Relaxed structures from a DFT study of the aqueous cleavage of the Ti-O bond of Ti(OH)3-OTi(OH)3 (a cluster model of TiO2) by HCl; 3 further explicit waters, its parts already together

They can include metastable forms and fragments. Learned potentials proposed many of the starting structures.

The reactants' complex (1 Cl, 13 H, 10 O and 2 Ti atoms, singlet), relaxed in B3LYP-D4 in a continuum of water:
26
pbc="F F F"
O -1.093 -1.6 -1.333
Ti -0.472 -1.928 0.355
O 1.159 -2.701 0.289
O -1.683 -2.966 1.233
O -0.242 -0.295 1.149
Ti 0.108 1.451 0.853
O 0.36 2.007 -0.834
O 0.297 2.784 2.079
O -1.972 1.751 0.821
Cl 0.892 -0.01 -3.112
O 2.157 0.935 1.095
O 2.827 -0.818 -0.791
O -3.112 0.279 -1.014
H -0.492 -1.147 -1.982
H 1.894 -2.155 -0.089
H -1.544 -3.388 2.097
H 0.495 1.388 -1.603
H 0.198 2.667 3.039
H -2.463 1.196 0.13
H -2.268 2.669 0.713
H 2.487 0.289 0.403
H 2.773 1.685 1.089
H 3.751 -0.915 -1.07
H 2.318 -0.567 -1.603
H -2.455 -0.438 -1.186
H -3.918 -0.176 -0.726

The products' complex (1 Cl, 13 H, 10 O and 2 Ti atoms, singlet), relaxed in B3LYP-D4 in a continuum of water:
26
pbc="F F F"
O -0.781 -2.087 0.606
Ti 0.882 -2.056 -0.086
O 2.051 -1.411 1.209
O 1.307 -3.751 -0.582
O 0.956 -0.882 -1.463
Ti -0.436 1.528 1.735
O -1.77 0.335 1.487
O 0.051 2.214 0.141
O 0.964 0.691 2.442
Cl -1.131 3.202 3.12
O -3.431 0.444 -0.582
O -1.092 0.828 -1.976
O 2.38 1.46 -0.888
H -1.165 -1.263 1.001
H 2.558 -2.011 1.781
H 1.81 -3.992 -1.377
H -2.456 0.398 0.754
H 0.974 2.031 -0.215
H -2.701 0.533 -1.241
H 1.418 -0.111 2.048
H -3.829 -0.423 -0.755
H 0.181 -0.325 -1.746
H -1.067 1.309 -2.818
H -0.763 1.461 -1.294
H 2.044 0.56 -1.103
H 3.048 1.319 -0.199

An intermediate (1 Cl, 13 H, 10 O and 2 Ti atoms, singlet), relaxed in B3LYP-D4 in a continuum of water:
26
pbc="F F F"
O 1.7 -0.168 -2.29
Ti 0.022 0.122 -1.762
O -0.587 1.792 -2.288
O -1.12 -1.2 -2.384
O -0.034 0.066 0.026
Ti -0.008 -0.303 1.815
O -1.076 1.471 1.948
O 1.791 -0.802 1.804
O -1.053 -1.74 1.868
Cl 0.129 0.064 4.206
O -1.552 3.063 -0.049
O 3.416 -0.758 -0.368
O -2.193 -2.662 -0.318
H 2.413 -0.379 -1.607
H -0.1 2.363 -2.904
H -0.906 -1.755 -3.151
H -1.181 1.956 2.781
H 2.226 -1.087 2.623
H -1.49 -2.123 1.041
H -1.089 3.908 0.059
H -1.194 2.673 -0.885
H -1.246 2.096 1.167
H 2.85 -0.762 0.449
H 4.075 -0.064 -0.217
H -1.81 -2.176 -1.09
H -1.98 -3.595 -0.474

An intermediate (1 Cl, 13 H, 10 O and 2 Ti atoms, singlet), relaxed in B3LYP-D4 in a continuum of water:
26
pbc="F F F"
O 2.356 -1.04 -0.747
Ti 1.777 0.738 -1.082
O 3.06 1.76 -1.293
O 0.585 0.864 -2.536
O 0.794 1.214 0.528
Ti -0.244 -0.061 1.824
O 1.016 -1.335 1.722
O -1.427 -0.813 2.968
O -1.077 -0.868 0.094
Cl 0.663 1.358 3.501
O -1.764 1.459 1.346
O 0.267 -2.651 -1.311
O -1.852 1.219 -1.404
H 3.291 -1.296 -0.782
H 1.144 -2.214 -1.169
H 0.793 1.42 -3.302
H 1.62 -1.379 0.94
H -2.14 -0.413 3.49
H -1.472 -0.233 -0.557
H -0.586 -1.575 -0.423
H -2.648 1.284 1.707
H -1.886 1.594 0.376
H 1.012 2.063 0.943
H 0.327 -3.508 -0.863
H -1.017 1.191 -1.942
H -2.593 1.222 -2.028
